Relaxed crystal structures

BaCu2SnSe4 (P3121), relaxed in r2SCAN:
{"group": "P3_121", "cell": {"a": 6.684, "c": 16.525}, "sites": [["Ba", "3a", 0.4424, 0, "1/3"], ["Cu", "6c", 0.0741, 0.4425, 0.4214], ["Sn", "3b", 0.2909, 0, "5/6"], ["Se", "6c", 0.0508, 0.5549, 0.0465], ["Se", "6c", 0.1214, 0.7722, 0.501]]}
